Relaxed structures from a DFT study of interstitial O at the coincidence interface of IrAl(110) with Ta-terminated WC-type TaN(0001)

They can include metastable forms and reference structures, such as a clean host or a free molecule. Learned potentials proposed many of the starting structures, and made any amorphous part.

A periodic cell (Al54Ir54N48OTa64), relaxed in r2SCAN with the first 50 atoms held:
221
Lattice="8.9807 4.2335 0 -8.9807 8.4671 0 -0.5475 1.3397 24.128" pbc="T T T"
Ir -3.8 4.729 0.184
Ir -0.781 4.679 0.174
Ir 2.305 4.663 0.249
Al 0.721 6.828 0.224
Al 3.76 6.801 0.234
Al -5.242 6.853 0.241
Al -2.272 6.851 0.223
Ir -0.743 9.007 0.238
Ir 2.211 8.989 0.209
Al -2.178 2.548 0.258
Al 0.869 2.566 0.292
Al 3.873 2.607 0.28
Ir 5.349 4.683 0.311
Ir 8.356 4.711 0.299
Ir -6.637 8.971 0.268
Ir -3.69 8.994 0.253
Al -2.155 11.092 0.263
Al 0.787 11.089 0.253
N 6.431 4.882 20.532
N 3.621 5.139 20.525
N 0.834 5.423 20.512
N -1.95 5.707 20.502
N -4.744 5.977 20.511
N 5.324 7.54 20.527
N 2.542 7.819 20.501
N -0.244 8.087 20.492
N -3.048 8.346 20.498
N -5.87 8.606 20.514
N 1.433 10.465 20.53
N -1.383 10.711 20.544
N 0.279 13.097 20.529
N 1.943 2.751 20.558
N -0.867 3.027 20.556
N -4.211 10.957 20.553
Ta -1.684 7.385 21.946
Ta 0.398 1.987 22.042
Ta 4.907 4.146 22.007
Ta 2.093 4.402 21.99
Ta -0.686 4.708 21.983
Ta -3.432 4.993 21.979
Ta 6.559 6.486 22.028
Ta 3.816 6.78 21.996
Ta 1.089 7.094 21.966
Ta -4.498 7.653 21.966
Ta -7.346 7.911 21.991
Ta 2.78 9.493 21.986
Ta -0.026 9.739 22.005
Ta -2.857 9.975 22.02
Ta -5.717 10.211 22.03
Ta -1.227 12.38 22.002
Al -2.221 4.719 2.293
Al 0.784 4.722 2.299
Al 3.798 4.728 2.348
Al 0.784 8.967 2.342
Al 3.766 8.958 2.314
Ir -0.691 2.607 2.397
Ir 2.317 2.603 2.426
Al 6.806 4.733 2.389
Ir -0.721 6.844 2.36
Ir 2.274 6.843 2.36
Ir 5.28 6.845 2.378
Ir -6.687 6.865 2.413
Ir -3.705 6.857 2.383
Al -8.161 8.97 2.403
Al -5.172 8.974 2.391
Al -2.193 8.973 2.369
Ir -3.67 11.078 2.449
Ir -0.687 11.093 2.442
Al -2.189 2.633 4.479
Al 0.809 2.635 4.499
Al 3.807 2.635 4.519
Ir -3.69 4.748 4.458
Ir -0.694 4.745 4.458
Ir 2.3 4.746 4.475
Ir 5.298 4.752 4.505
Ir 8.291 4.759 4.525
Al -5.186 6.87 4.489
Al -2.191 6.865 4.469
Al 0.802 6.863 4.459
Al 3.795 6.864 4.463
Ir -6.676 8.991 4.523
Ir -3.681 8.982 4.514
Ir -0.69 8.981 4.492
Ir 2.3 8.982 4.47
Al -2.183 11.103 4.526
Al 0.804 11.106 4.513
Ir -0.686 2.648 6.606
Ir 2.305 2.653 6.622
Al -2.185 4.768 6.551
Al 0.815 4.77 6.574
Al 3.812 4.767 6.592
Al 6.792 4.765 6.632
Ir -6.674 6.899 6.595
Ir -3.677 6.889 6.578
Ir -0.678 6.886 6.564
Ir 2.317 6.88 6.564
Ir 5.308 6.878 6.582
Al -8.177 9 6.637
Al -5.182 9.003 6.626
Al -2.182 9.006 6.607
Al 0.819 9.008 6.581
Al 3.816 9.004 6.567
Ir -3.685 11.119 6.635
Ir -0.692 11.128 6.622
Ir -3.643 4.791 8.639
Ir -0.686 4.803 8.635
Ir 2.338 9.04 8.62
Al -2.174 2.671 8.75
Ir 2.335 4.802 8.676
Ir 5.29 4.788 8.731
Ir 8.275 4.775 8.746
Al -5.158 6.902 8.732
Al -2.159 6.917 8.693
Al 0.86 6.932 8.706
Al 3.839 6.927 8.713
Ir -6.683 9.012 8.729
Ir -3.683 9.015 8.71
Ir -0.667 9.034 8.657
Al 0.802 2.645 8.764
Al 3.786 2.659 8.8
Al -2.205 11.128 8.809
Al 0.808 11.136 8.78
Al 0.8 4.746 10.594
Al -2.122 4.842 10.848
Ir -6.633 6.883 10.835
Ir -3.597 6.903 10.796
Ir -0.64 7.016 10.777
Ir 2.438 7.088 10.82
Al -2.148 9.006 10.81
Al 0.91 9.041 10.785
Al 3.921 9.084 10.815
Ir -0.716 2.715 10.912
Ir 2.256 2.685 10.931
Al 6.723 4.806 10.898
Al 3.756 4.856 10.89
Ir 5.337 6.991 10.871
Al -8.219 9.014 10.885
Al -5.174 8.987 10.87
Ir -3.772 11.144 10.949
Ir -0.732 11.096 10.928
O 0.871 5.257 12.256
Ta -3.524 4.919 13.245
Ta 6.669 6.508 13.24
Ta 3.828 6.75 13.217
Ta 0.986 7.027 13.24
Ta -1.871 7.256 13.195
Ta -4.637 7.536 13.24
Ta 2.645 9.403 13.237
Ta 0.515 2.012 13.267
Ta 5.033 4.177 13.302
Ta -0.697 4.642 13.309
Ta -7.362 7.845 13.27
Ta -0.15 9.695 13.256
Ta -2.909 9.991 13.268
Ta -5.66 10.241 13.279
Ta -1.146 12.38 13.296
Ta 2.233 4.374 13.361
N -0.84 3.01 14.732
N -1.995 5.651 14.726
N -4.808 5.909 14.72
N 5.32 7.495 14.707
N 2.497 7.754 14.694
N -0.313 8.031 14.694
N -3.109 8.304 14.707
N -5.894 8.579 14.747
N 1.378 10.419 14.725
N -1.404 10.705 14.74
N 1.985 2.75 14.761
N 6.48 4.879 14.763
N 3.669 5.131 14.768
N 0.836 5.389 14.764
N -8.683 8.85 14.765
N -4.194 10.97 14.752
Ta -1.787 7.332 16.148
Ta 0.472 2.047 16.19
Ta 4.969 4.163 16.198
Ta 2.157 4.424 16.203
Ta -0.664 4.686 16.181
Ta -3.474 4.948 16.157
Ta 6.642 6.544 16.179
Ta 3.832 6.804 16.164
Ta 1.021 7.069 16.162
Ta -4.588 7.597 16.164
Ta -7.389 7.866 16.182
Ta 2.702 9.447 16.157
Ta -0.098 9.715 16.166
Ta -2.897 9.982 16.177
Ta -5.7 10.247 16.193
Ta -1.209 12.369 16.194
N -0.848 3.022 17.641
N 6.456 4.879 17.647
N 3.648 5.142 17.645
N 0.836 5.406 17.631
N -1.971 5.671 17.617
N -4.774 5.935 17.613
N 5.326 7.522 17.625
N 2.524 7.788 17.616
N -0.281 8.055 17.61
N -3.085 8.318 17.613
N -5.891 8.581 17.631
N -8.698 8.848 17.644
N 1.404 10.436 17.622
N -1.401 10.7 17.633
N -4.207 10.962 17.643
N 1.962 2.756 17.65
Ta 0.462 2.054 19.103
Ta 4.954 4.168 19.102
Ta 2.146 4.431 19.095
Ta -0.658 4.699 19.082
Ta -3.458 4.969 19.072
Ta 6.635 6.553 19.094
Ta 3.835 6.819 19.079
Ta 1.036 7.089 19.066
Ta -1.764 7.355 19.058
Ta -4.569 7.619 19.071
Ta -7.382 7.882 19.09
Ta 2.723 9.472 19.072
Ta -0.08 9.738 19.079
Ta -2.889 9.997 19.088
Ta -5.703 10.257 19.099
Ta -1.215 12.375 19.1

A periodic cell (Al54Ir54N48OTa64), relaxed in r2SCAN with the first 50 atoms held:
221
Lattice="8.9807 4.2335 0 -8.9807 8.4671 0 -0.5475 1.3397 24.128" pbc="T T T"
Ir -3.8 4.729 0.184
Ir -0.781 4.679 0.174
Ir 2.305 4.663 0.249
Al 0.721 6.828 0.224
Al 3.76 6.801 0.234
Al -5.242 6.853 0.241
Al -2.272 6.851 0.223
Ir -0.743 9.007 0.238
Ir 2.211 8.989 0.209
Al -2.178 2.548 0.258
Al 0.869 2.566 0.292
Al 3.873 2.607 0.28
Ir 5.349 4.683 0.311
Ir 8.356 4.711 0.299
Ir -6.637 8.971 0.268
Ir -3.69 8.994 0.253
Al -2.155 11.092 0.263
Al 0.787 11.089 0.253
N 6.431 4.882 20.532
N 3.621 5.139 20.525
N 0.834 5.423 20.512
N -1.95 5.707 20.502
N -4.744 5.977 20.511
N 5.324 7.54 20.527
N 2.542 7.819 20.501
N -0.244 8.087 20.492
N -3.048 8.346 20.498
N -5.87 8.606 20.514
N 1.433 10.465 20.53
N -1.383 10.711 20.544
N 0.279 13.097 20.529
N 1.943 2.751 20.558
N -0.867 3.027 20.556
N -4.211 10.957 20.553
Ta -1.684 7.385 21.946
Ta 0.398 1.987 22.042
Ta 4.907 4.146 22.007
Ta 2.093 4.402 21.99
Ta -0.686 4.708 21.983
Ta -3.432 4.993 21.979
Ta 6.559 6.486 22.028
Ta 3.816 6.78 21.996
Ta 1.089 7.094 21.966
Ta -4.498 7.653 21.966
Ta -7.346 7.911 21.991
Ta 2.78 9.493 21.986
Ta -0.026 9.739 22.005
Ta -2.857 9.975 22.02
Ta -5.717 10.211 22.03
Ta -1.227 12.38 22.002
Al -2.248 4.666 2.295
Al 0.758 4.669 2.3
Al 3.774 4.673 2.349
Al 0.758 8.91 2.343
Al 3.741 8.904 2.317
Ir 2.291 2.546 2.426
Ir -0.715 2.55 2.398
Al 6.782 4.674 2.39
Ir -6.714 6.805 2.417
Ir -3.733 6.8 2.386
Ir -0.748 6.788 2.361
Ir 2.248 6.79 2.362
Ir 5.255 6.79 2.38
Al -8.186 8.909 2.405
Al -5.199 8.913 2.393
Al -2.219 8.914 2.371
Ir -3.698 11.018 2.449
Ir -0.714 11.031 2.445
Al -2.238 2.534 4.472
Al 0.759 2.532 4.495
Al 3.755 2.53 4.515
Ir -0.749 4.649 4.46
Ir 2.247 4.65 4.473
Ir 5.244 4.65 4.503
Ir 8.24 4.649 4.525
Ir -3.744 4.653 4.467
Al -5.238 6.765 4.504
Al -2.252 6.762 4.476
Al 0.744 6.763 4.458
Al 3.743 6.766 4.459
Ir -6.727 8.878 4.529
Ir -3.737 8.876 4.521
Ir -0.746 8.877 4.5
Ir 2.245 8.886 4.48
Al -2.234 10.997 4.525
Al 0.755 10.999 4.521
Ir -0.761 2.504 6.59
Ir 2.233 2.496 6.607
Al -2.254 4.628 6.57
Al 0.736 4.622 6.571
Al 3.726 4.623 6.591
Al 6.721 4.624 6.618
Ir -6.752 6.741 6.63
Ir -3.76 6.743 6.609
Ir -0.769 6.745 6.57
Ir 2.234 6.75 6.557
Ir 5.233 6.745 6.567
Al -8.249 8.854 6.638
Al -5.259 8.853 6.641
Al -2.274 8.858 6.615
Al 0.734 8.863 6.603
Al 3.732 8.864 6.588
Ir -3.757 10.973 6.628
Ir -0.766 10.975 6.633
Ir -0.77 4.598 8.649
Ir 2.216 4.579 8.642
Al -2.266 2.495 8.723
Al 0.715 2.487 8.742
Ir -3.75 4.601 8.66
Ir 5.209 4.616 8.696
Ir 8.186 4.611 8.732
Al -2.268 6.718 8.741
Al 0.711 6.71 8.655
Al 3.751 6.72 8.66
Ir -3.794 8.833 8.738
Ir -0.804 8.838 8.687
Ir 2.224 8.819 8.693
Al 3.694 2.482 8.768
Al -5.29 6.715 8.797
Ir -6.787 8.829 8.751
Al 0.695 10.948 8.8
Al -2.308 10.95 8.788
Ir 2.23 6.547 10.619
Al 0.643 8.825 10.745
Al -2.216 4.603 10.845
Al 0.714 4.577 10.846
Ir -3.743 6.668 10.844
Ir -0.714 6.691 10.786
Ir 5.213 6.747 10.832
Al 3.78 8.841 10.778
Ir -0.797 2.523 10.867
Ir 2.156 2.507 10.888
Al 3.702 4.579 10.863
Al 6.629 4.62 10.887
Al -8.353 8.838 10.901
Al -5.337 8.803 10.892
Al -2.297 8.788 10.868
Ir 2.113 10.897 10.937
Ir -3.866 10.963 10.91
Ir -0.91 10.956 10.92
O 2.584 7.912 12.124
Ta 0.546 2.087 13.235
Ta 2.187 4.492 13.241
Ta -0.651 4.728 13.237
Ta 6.684 6.547 13.222
Ta 1.004 7.104 13.238
Ta -1.783 7.338 13.243
Ta 5.043 4.242 13.271
Ta -3.454 4.984 13.271
Ta 3.857 6.808 13.281
Ta -4.514 7.646 13.273
Ta -7.279 7.955 13.3
Ta 2.734 9.549 13.335
Ta -0.068 9.803 13.254
Ta -2.82 10.063 13.256
Ta -5.612 10.313 13.25
Ta -1.1 12.457 13.295
N 2.012 2.819 14.707
N -0.813 3.057 14.704
N 6.509 4.931 14.747
N 3.681 5.19 14.741
N 0.85 5.457 14.713
N -1.962 5.704 14.727
N 5.346 7.536 14.714
N 2.538 7.83 14.741
N -0.262 8.091 14.709
N -3.05 8.376 14.738
N -1.352 10.769 14.736
N -4.156 11.028 14.73
N -4.753 5.984 14.751
N -5.837 8.655 14.758
N -8.638 8.912 14.758
N 1.439 10.502 14.753
Ta 0.498 2.097 16.172
Ta 4.991 4.21 16.178
Ta 2.175 4.474 16.161
Ta -0.636 4.731 16.155
Ta -3.441 4.992 16.17
Ta 6.669 6.585 16.17
Ta 3.857 6.846 16.179
Ta 1.047 7.114 16.165
Ta -1.753 7.381 16.163
Ta -4.552 7.655 16.18
Ta -7.355 7.924 16.193
Ta 2.737 9.501 16.193
Ta -0.064 9.766 16.173
Ta -2.865 10.036 16.175
Ta -5.673 10.305 16.176
Ta -1.179 12.416 16.188
N 1.981 2.795 17.632
N -0.828 3.055 17.628
N 6.472 4.908 17.64
N 3.661 5.167 17.633
N 0.854 5.433 17.618
N -1.948 5.7 17.615
N -4.748 5.971 17.628
N 5.348 7.551 17.629
N 2.542 7.818 17.624
N -0.259 8.089 17.616
N -3.061 8.357 17.621
N -5.868 8.624 17.635
N -8.679 8.885 17.643
N 1.423 10.474 17.635
N -1.379 10.736 17.633
N -4.188 10.998 17.635
Ta 0.472 2.073 19.096
Ta 4.963 4.185 19.095
Ta 2.154 4.448 19.084
Ta -0.646 4.716 19.075
Ta -3.445 4.985 19.076
Ta 6.647 6.568 19.091
Ta 3.845 6.834 19.081
Ta 1.046 7.103 19.067
Ta -1.752 7.372 19.061
Ta -4.558 7.639 19.076
Ta -7.371 7.902 19.092
Ta 2.735 9.49 19.081
Ta -0.07 9.756 19.082
Ta -2.879 10.017 19.088
Ta -5.694 10.278 19.094
Ta -1.206 12.394 19.098

A slab (Al54Ir54N48OTa64), relaxed in r2SCAN with the first 50 atoms held:
221
Lattice="8.9807 4.2335 0 -8.9807 8.4671 0 0 0 34.85" pbc="T T F"
N -1.95 5.707 13.745
N 2.542 7.819 13.743
N -0.244 8.087 13.735
N -3.048 8.346 13.741
N 0.279 0.396 13.771
N 4.77 2.49 13.796
N 1.943 2.751 13.801
N -0.867 3.027 13.798
N 6.431 4.882 13.774
N 3.621 5.139 13.768
N 0.834 5.423 13.755
N -4.744 5.977 13.754
N 5.324 7.54 13.77
N -5.87 8.606 13.757
N 1.433 10.465 13.773
N -1.383 10.711 13.787
Ta 7.754 3.913 15.245
Ta 4.907 4.146 15.25
Ta 2.093 4.402 15.232
Ta -0.686 4.708 15.226
Ta -3.432 4.993 15.222
Ta 3.816 6.78 15.239
Ta 1.089 7.094 15.209
Ta -1.684 7.385 15.189
Ta -4.498 7.653 15.209
Ta -7.346 7.911 15.234
Ta 2.78 9.493 15.228
Ta -0.026 9.739 15.248
Ta 3.264 1.744 15.273
Ta 0.398 1.987 15.285
Ta 6.559 6.486 15.271
Ta -2.857 9.975 15.262
Ir -1.328 6.019 17.545
Ir 1.797 1.844 17.639
Al -2.725 3.888 17.629
Al 6.279 3.965 17.634
Ir 1.757 6.003 17.62
Ir -4.348 6.069 17.555
Al 3.213 8.14 17.605
Al -5.789 8.193 17.612
Al -2.82 8.19 17.594
Al 0.174 8.168 17.595
Ir -4.238 10.334 17.624
Ir -1.291 10.347 17.609
Ir 1.663 10.329 17.58
Al 0.239 12.428 17.623
Ir -1.173 1.817 17.67
Al 0.322 3.906 17.663
Al 3.326 3.947 17.651
Ir 4.801 6.023 17.682
O -5.901 8.628 5.292
Ta 3.275 1.803 6.488
Ta 0.45 2.089 6.524
Ta -2.336 2.336 6.505
Ta 7.762 3.926 6.512
Ta 4.957 4.188 6.509
Ta 2.158 4.455 6.51
Ta -0.645 4.719 6.507
Ta -3.45 4.981 6.505
Ta 3.845 6.834 6.506
Ta 1.036 7.097 6.497
Ta -1.768 7.36 6.5
Ta -4.569 7.622 6.491
Ta -7.395 7.893 6.492
Ta 2.719 9.461 6.513
Ta -0.086 9.745 6.506
Ta -2.875 10.021 6.519
N 0.278 0.39 7.984
N 4.768 2.518 7.982
N 1.972 2.782 7.983
N -0.835 3.039 7.984
N 6.455 4.896 7.986
N 3.652 5.163 7.985
N 0.847 5.426 7.981
N -1.956 5.687 7.978
N -4.759 5.957 7.976
N 5.338 7.54 7.982
N 2.533 7.813 7.976
N -0.274 8.071 7.974
N -3.082 8.329 7.976
N -5.891 8.601 7.97
N 1.402 10.457 7.977
N -1.407 10.715 7.981
Ta 3.28 1.803 9.414
Ta 0.475 2.062 9.418
Ta -2.333 2.327 9.416
Ta 7.768 3.916 9.418
Ta 4.962 4.181 9.417
Ta 2.158 4.445 9.414
Ta -0.646 4.708 9.411
Ta -3.451 4.976 9.407
Ta 3.844 6.829 9.41
Ta 1.038 7.094 9.403
Ta -1.768 7.357 9.402
Ta -4.574 7.622 9.404
Ta -7.386 7.886 9.41
Ta 2.723 9.479 9.406
Ta -0.086 9.741 9.409
Ta -2.897 10.003 9.412
N 0.283 0.393 10.877
N 4.773 2.51 10.876
N 1.965 2.772 10.878
N -0.842 3.035 10.876
N 6.455 4.889 10.878
N 3.649 5.154 10.874
N 0.844 5.42 10.866
N -1.958 5.686 10.862
N -4.761 5.955 10.861
N 5.335 7.536 10.87
N 2.534 7.806 10.861
N -0.269 8.073 10.856
N -3.078 8.336 10.86
N -5.888 8.599 10.865
N 1.412 10.455 10.865
N -1.398 10.716 10.871
Ta 3.278 1.799 12.335
Ta 0.464 2.061 12.34
Ta -2.342 2.325 12.334
Ta 7.766 3.916 12.337
Ta 4.954 4.175 12.337
Ta 2.148 4.439 12.329
Ta -0.653 4.707 12.322
Ta -3.453 4.978 12.317
Ta 3.838 6.826 12.322
Ta 1.041 7.096 12.309
Ta -1.759 7.364 12.304
Ta -4.567 7.629 12.313
Ta -7.38 7.891 12.328
Ta 2.728 9.482 12.317
Ta -0.077 9.747 12.322
Ta -2.888 10.007 12.329
Al -5.768 6.038 19.7
Al -2.776 6.035 19.68
Al 0.229 6.04 19.685
Al 3.242 6.046 19.731
Ir -1.275 8.158 19.735
Ir 1.72 8.159 19.737
Al -2.746 10.283 19.749
Al 0.231 10.278 19.724
Al 0.266 1.815 19.779
Al 3.255 1.817 19.77
Ir -1.245 3.924 19.771
Ir 1.762 3.918 19.798
Ir 4.756 3.924 19.818
Ir 7.74 3.937 19.812
Al 6.251 6.048 19.768
Ir -7.24 8.175 19.785
Ir -4.259 8.169 19.756
Ir 4.725 8.161 19.754
Ir -4.253 6.045 21.842
Ir -1.258 6.045 21.839
Ir -1.248 1.817 21.889
Ir 1.748 1.81 21.891
Al -2.753 3.933 21.869
Al 0.247 3.933 21.881
Al 3.246 3.93 21.896
Al 6.239 3.927 21.9
Ir 1.737 6.048 21.852
Ir 4.735 6.051 21.875
Al -5.743 8.156 21.88
Al -2.754 8.154 21.866
Al 0.237 8.156 21.856
Al 3.23 8.162 21.859
Ir -4.24 10.269 21.884
Ir -1.251 10.268 21.868
Ir 1.737 10.274 21.852
Al 0.248 12.392 21.893
Al 0.247 1.811 24.011
Al 3.241 1.808 24.011
Ir -1.254 3.932 23.967
Ir 1.742 3.93 23.974
Ir 4.737 3.927 23.98
Ir 7.731 3.924 23.98
Al -5.744 6.041 23.989
Al -2.751 6.043 23.984
Al 0.241 6.046 23.986
Al 3.235 6.047 23.995
Al 6.231 6.047 24.006
Ir -7.238 8.155 23.975
Ir -4.246 8.155 23.968
Ir -1.253 8.156 23.96
Ir 1.738 8.161 23.957
Ir 4.732 8.164 23.961
Al -2.747 10.272 24.006
Al 0.245 10.273 23.997
Ir -4.246 6.042 26.04
Ir -1.253 6.044 26.039
Ir 1.739 6.045 26.041
Ir 4.733 6.045 26.047
Ir -1.251 10.273 26.048
Ir 1.742 10.274 26.043
Ir -1.253 1.811 26.051
Ir 1.742 1.809 26.053
Al -2.751 3.929 26.14
Al 0.243 3.929 26.143
Al 3.238 3.928 26.148
Al -5.742 8.157 26.146
Al -2.749 8.157 26.141
Al 0.244 8.159 26.138
Al 3.237 8.161 26.137
Ir -4.244 10.274 26.052
Al 0.246 12.392 26.149
Al 6.232 3.926 26.151
Ir -1.254 3.927 28.125
Ir 1.739 3.927 28.127
Ir 4.734 3.926 28.13
Ir 7.73 3.925 28.131
Ir -7.239 8.157 28.129
Ir -4.244 8.156 28.127
Ir -1.252 8.158 28.124
Ir 1.742 8.159 28.122
Ir 4.733 8.16 28.123
Al -5.742 6.042 28.344
Al -2.749 6.042 28.342
Al 0.243 6.043 28.342
Al 3.236 6.043 28.345
Al 6.23 6.043 28.348
Al 0.246 10.274 28.348
Al 0.244 1.81 28.35
Al 3.239 1.808 28.351
Al -2.748 10.275 28.351

A slab (Al54Ir54N48OTa64), relaxed in r2SCAN with the first 50 atoms held:
221
Lattice="8.9807 4.2335 0 -8.9807 8.4671 0 0 0 34.85" pbc="T T F"
N -1.95 5.707 13.745
N 2.542 7.819 13.743
N -0.244 8.087 13.735
N -3.048 8.346 13.741
N 0.279 0.396 13.771
N 4.77 2.49 13.796
N 1.943 2.751 13.801
N -0.867 3.027 13.798
N 6.431 4.882 13.774
N 3.621 5.139 13.768
N 0.834 5.423 13.755
N -4.744 5.977 13.754
N 5.324 7.54 13.77
N -5.87 8.606 13.757
N 1.433 10.465 13.773
N -1.383 10.711 13.787
Ta 7.754 3.913 15.245
Ta 4.907 4.146 15.25
Ta 2.093 4.402 15.232
Ta -0.686 4.708 15.226
Ta -3.432 4.993 15.222
Ta 3.816 6.78 15.239
Ta 1.089 7.094 15.209
Ta -1.684 7.385 15.189
Ta -4.498 7.653 15.209
Ta -7.346 7.911 15.234
Ta 2.78 9.493 15.228
Ta -0.026 9.739 15.248
Ta 3.264 1.744 15.273
Ta 0.398 1.987 15.285
Ta 6.559 6.486 15.271
Ta -2.857 9.975 15.262
Ir -1.328 6.019 17.545
Ir 1.797 1.844 17.639
Al -2.725 3.888 17.629
Al 6.279 3.965 17.634
Ir 1.757 6.003 17.62
Ir -4.348 6.069 17.555
Al 3.213 8.14 17.605
Al -5.789 8.193 17.612
Al -2.82 8.19 17.594
Al 0.174 8.168 17.595
Ir -4.238 10.334 17.624
Ir -1.291 10.347 17.609
Ir 1.663 10.329 17.58
Al 0.239 12.428 17.623
Ir -1.173 1.817 17.67
Al 0.322 3.906 17.663
Al 3.326 3.947 17.651
Ir 4.801 6.023 17.682
Ta 3.279 1.808 6.509
Ta 0.472 2.071 6.51
Ta -2.334 2.334 6.508
Ta 7.769 3.925 6.51
Ta 4.963 4.188 6.51
Ta 2.157 4.451 6.507
Ta -0.649 4.716 6.504
Ta -3.456 4.981 6.502
Ta 3.841 6.833 6.505
Ta 1.035 7.098 6.501
Ta -1.772 7.364 6.5
Ta -4.579 7.629 6.502
Ta -7.386 7.894 6.507
Ta 2.719 9.481 6.502
Ta -0.088 9.746 6.503
Ta -2.895 10.011 6.506
N 0.283 0.398 7.984
N 4.774 2.515 7.984
N 1.967 2.778 7.985
N -0.839 3.042 7.984
N 6.457 4.895 7.986
N 3.651 5.159 7.983
N 0.846 5.423 7.979
N -1.96 5.689 7.976
N -4.766 5.955 7.976
N 5.336 7.54 7.98
N 2.531 7.806 7.977
N -0.275 8.072 7.975
N -3.082 8.338 7.976
N -5.89 8.602 7.981
N 1.408 10.454 7.978
N -1.399 10.719 7.981
Ta 3.28 1.801 9.416
Ta 0.472 2.064 9.418
Ta -2.334 2.328 9.415
Ta 7.771 3.918 9.416
Ta 4.963 4.18 9.416
Ta 2.157 4.444 9.413
Ta -0.648 4.709 9.409
Ta -3.453 4.975 9.406
Ta 3.842 6.826 9.409
Ta 1.038 7.092 9.403
Ta -1.768 7.358 9.401
Ta -4.575 7.624 9.405
Ta -7.383 7.888 9.412
Ta 2.722 9.475 9.405
Ta -0.084 9.741 9.408
Ta -2.892 10.005 9.412
N 0.283 0.394 10.876
N 4.774 2.51 10.876
N 1.964 2.772 10.877
N -0.843 3.036 10.876
N 6.455 4.889 10.878
N 3.649 5.152 10.874
N 0.844 5.419 10.866
N -1.959 5.687 10.861
N -4.762 5.955 10.861
N 5.335 7.536 10.87
N 2.534 7.805 10.862
N -0.269 8.073 10.857
N -3.077 8.337 10.859
N -5.888 8.599 10.868
N 1.413 10.454 10.865
N -1.396 10.717 10.871
Ta 3.278 1.799 12.335
Ta 0.464 2.061 12.34
Ta -2.342 2.325 12.334
Ta 7.767 3.916 12.336
Ta 4.955 4.175 12.337
Ta 2.148 4.439 12.328
Ta -0.653 4.707 12.321
Ta -3.453 4.978 12.316
Ta 3.838 6.826 12.322
Ta 1.041 7.096 12.309
Ta -1.759 7.364 12.303
Ta -4.567 7.629 12.313
Ta -7.38 7.891 12.328
Ta 2.728 9.482 12.316
Ta -0.077 9.747 12.321
Ta -2.888 10.007 12.328
Al -5.768 6.039 19.7
Al -2.776 6.036 19.68
Al 0.229 6.041 19.684
Al 3.243 6.046 19.731
Ir -1.275 8.159 19.735
Ir 1.72 8.16 19.737
Al -2.747 10.283 19.75
Al 0.231 10.278 19.724
Al 0.267 1.816 19.781
Al 3.254 1.818 19.771
Ir -1.245 3.924 19.77
Ir 1.762 3.919 19.797
Ir 4.756 3.925 19.817
Ir 7.74 3.937 19.812
Al 6.252 6.049 19.769
Ir -7.241 8.174 19.786
Ir -4.26 8.169 19.756
Ir 4.725 8.161 19.754
Ir -4.253 6.045 21.842
Ir -1.259 6.046 21.837
Ir 1.737 6.05 21.85
Ir -1.248 1.817 21.89
Ir 1.748 1.811 21.893
Al -2.752 3.933 21.867
Al 0.247 3.933 21.879
Al 3.246 3.931 21.894
Al 6.239 3.928 21.901
Ir 4.736 6.051 21.876
Al -5.743 8.158 21.88
Al -2.755 8.155 21.864
Al 0.238 8.156 21.856
Al 3.23 8.162 21.859
Ir -4.241 10.271 21.885
Ir -1.252 10.269 21.869
Ir 1.737 10.274 21.854
Al 0.247 12.393 21.894
Al 0.25 1.812 24.02
Al 3.237 1.808 24.019
Ir -1.252 3.932 23.965
Ir 1.742 3.935 23.969
Ir 4.736 3.928 23.98
Ir 7.729 3.925 23.982
Al -5.746 6.041 23.992
Al -2.75 6.044 23.982
Al 0.242 6.048 23.985
Al 6.235 6.047 24.012
Al 3.236 6.05 23.995
Ir -7.239 8.156 23.973
Ir -4.247 8.155 23.966
Ir -1.256 8.159 23.957
Ir 1.738 8.164 23.961
Ir 4.735 8.165 23.959
Al -2.753 10.275 24.011
Al 0.245 10.273 24.001
Ir -4.241 6.045 26.038
Ir -1.255 6.043 26.037
Ir 1.74 6.055 26.032
Ir -1.247 1.812 26.059
Ir 1.742 1.805 26.076
Al -2.747 3.928 26.133
Al 0.241 3.924 26.134
Al 3.241 3.922 26.136
Al 6.224 3.929 26.148
Ir 4.736 6.048 26.05
Al -5.739 8.155 26.139
Al -2.744 8.16 26.13
Al 0.241 8.161 26.132
Al 3.24 8.164 26.133
Ir -4.251 10.274 26.06
Ir -1.257 10.277 26.052
Ir 1.741 10.278 26.052
Al 0.239 12.391 26.143
Ir -1.245 3.921 28.123
Ir 4.713 3.923 28.133
Ir 7.716 3.94 28.121
Ir 1.742 4.066 28.097
Ir -7.242 8.055 28.102
Ir -4.232 8.168 28.111
Ir -1.258 8.164 28.122
Ir 1.742 8.157 28.116
Ir 4.75 8.169 28.121
Al -5.733 6.022 28.32
Al -2.739 6.045 28.348
Al 0.233 10.255 28.334
Al 0.247 1.831 28.432
Al 3.239 1.823 28.44
Al 6.222 6.044 28.36
Al 0.219 6.081 28.357
Al 3.263 6.086 28.363
Al -2.752 10.286 28.361
O 1.739 1.386 29.369
